Relaxed structures: P63mc CdSe(10-10) on P-3m1 SrMg2Bi2(0001)

2 cells of CdSe(10-10) on 3 of SrMg2Bi2(0001), with [1-213] along [1-100]; the film is strained by +2.1% and −4.0% in the plane and +1.3% along its normal. The learned potential PET-MAD placed the film on the substrate, for up to three pairs of terminations. DFT then relaxed up to 6 Å on each side of the interface, with the rest of the substrate held and the rest of the film rigid, and the same atoms of each slab alone.

The interface (18 Bi, 24 Cd, 18 Mg, 24 Se and 9 Sr atoms), relaxed in r2SCAN+rVV10:
93
Lattice="0 8.3066 0 -7.1937 -4.1533 0 0 0 57.6" pbc="T T F"
Mg -4.798 -2.765 6.686
Mg -2.4 1.388 6.686
Mg -0.003 5.541 6.686
Bi -2.398 -1.383 7.257
Bi -4.796 2.771 7.257
Bi 0 2.771 7.257
Sr -7.19 -4.151 9.386
Sr -4.792 0.002 9.386
Sr -2.394 4.156 9.386
Bi -4.796 -2.769 11.416
Bi -2.398 1.384 11.416
Bi 0 5.538 11.416
Mg -2.398 -1.384 12.376
Mg -4.796 2.769 12.376
Mg 0 2.769 12.376
Mg -4.796 -2.769 14.366
Mg -2.398 1.384 14.366
Mg 0 5.538 14.366
Bi -2.398 -1.384 15.327
Bi -4.796 2.769 15.327
Bi 0 2.769 15.327
Sr -4.796 0 17.341
Sr 0 0 17.341
Sr -2.398 4.153 17.341
Bi -4.796 -2.769 19.355
Bi -2.398 1.384 19.355
Bi 0 5.538 19.355
Mg -2.398 -1.384 20.315
Mg -4.796 2.769 20.315
Mg 0 2.769 20.315
Mg -4.796 -2.769 22.305
Mg -2.398 1.384 22.305
Mg 0 5.538 22.305
Bi -2.398 -1.384 23.266
Bi -4.796 2.769 23.266
Bi 0 2.769 23.266
Sr -0.038 0.004 25.232
Sr -4.783 -0.006 25.3
Sr -2.393 4.154 25.294
Bi -4.905 -2.793 27.115
Bi -7.148 1.497 27.387
Bi -2.349 1.269 27.496
Mg -4.661 2.877 28.044
Mg -7.146 -1.338 28.251
Mg -2.603 6.637 28.274
Cd -6.51 1.836 30.32
Cd -2.143 0.696 30.411
Se -0.126 3.523 30.713
Se -3.158 6.428 30.768
Se -4.014 2.055 31.629
Se -7.163 4.013 31.675
Cd -5.527 -2.197 31.806
Cd -2.425 4.149 31.852
Cd -4.072 1.084 34.146
Se -5.377 -1.22 34.245
Se -1.789 5.004 34.248
Cd -0.476 7.314 34.151
Se -1.823 0.82 35.525
Se -5.42 2.896 35.525
Cd -0.493 3.117 35.491
Cd -4.09 5.194 35.491
Cd -2.293 0.005 37.999
Cd -5.89 2.081 37.999
Se -0.022 3.933 37.965
Se -3.619 6.01 37.965
Cd -5.888 -2.074 39.289
Se -3.621 1.858 39.323
Cd -2.291 4.156 39.289
Se -0.024 8.088 39.323
Se -5.417 -1.258 41.763
Cd -4.092 1.043 41.797
Se -1.82 4.972 41.763
Cd -0.495 7.273 41.797
Se -1.823 0.82 43.12
Se -5.42 2.896 43.12
Cd -0.493 3.117 43.087
Cd -4.09 5.194 43.087
Cd -2.293 0.005 45.595
Cd -5.89 2.081 45.595
Se -0.022 3.933 45.561
Se -3.619 6.01 45.561
Cd -5.91 -2.113 46.829
Cd -2.313 4.117 46.829
Se -3.642 1.823 46.95
Se -0.045 8.053 46.95
Se -5.455 -1.319 49.324
Se -1.858 4.911 49.324
Cd -4.094 1.042 49.477
Cd -0.497 7.272 49.477
Cd -0.763 2.652 50.017
Cd -4.359 4.729 50.017
Se -1.946 0.61 50.901
Se -5.543 2.687 50.901

The strained slab of P63mc CdSe(10-10) alone (24 Cd and 24 Se atoms), relaxed in r2SCAN+rVV10:
48
Lattice="0 8.3066 0 -7.1937 -4.1533 0 0 0 34.56" pbc="T T F"
Se -0.142 3.728 6.924
Se -3.739 5.805 6.924
Cd -2.558 -0.462 7.807
Cd -6.155 1.615 7.807
Cd -5.891 -2.075 8.342
Cd -2.294 4.155 8.342
Se -3.656 1.792 8.498
Se -0.059 8.022 8.498
Se -5.438 -1.3 10.874
Se -1.841 4.93 10.874
Cd -4.113 0.997 10.992
Cd -0.516 7.227 10.992
Cd -0.491 3.113 12.226
Cd -4.088 5.19 12.226
Se -1.821 0.815 12.26
Se -5.418 2.892 12.26
Cd -2.292 0 14.735
Cd -5.888 2.077 14.735
Se -0.02 3.929 14.701
Se -3.617 6.005 14.701
Cd -5.886 -2.079 16.024
Cd -2.289 4.151 16.024
Se -3.619 1.853 16.058
Se -0.022 8.083 16.058
Se -5.415 -1.263 18.498
Cd -4.09 1.038 18.533
Se -1.819 4.967 18.498
Cd -0.493 7.268 18.533
Cd -0.491 3.113 19.822
Cd -4.088 5.19 19.822
Se -1.821 0.815 19.856
Se -5.418 2.892 19.856
Cd -2.292 0 22.33
Cd -5.888 2.077 22.33
Se -0.02 3.929 22.296
Se -3.617 6.005 22.296
Cd -5.908 -2.118 23.564
Cd -2.311 4.112 23.564
Se -3.64 1.819 23.686
Se -0.043 8.048 23.686
Se -5.453 -1.324 26.06
Se -1.856 4.906 26.06
Cd -4.093 1.038 26.213
Cd -0.496 7.268 26.213
Cd -0.761 2.647 26.753
Cd -4.358 4.724 26.753
Se -1.944 0.605 27.636
Se -5.541 2.682 27.636
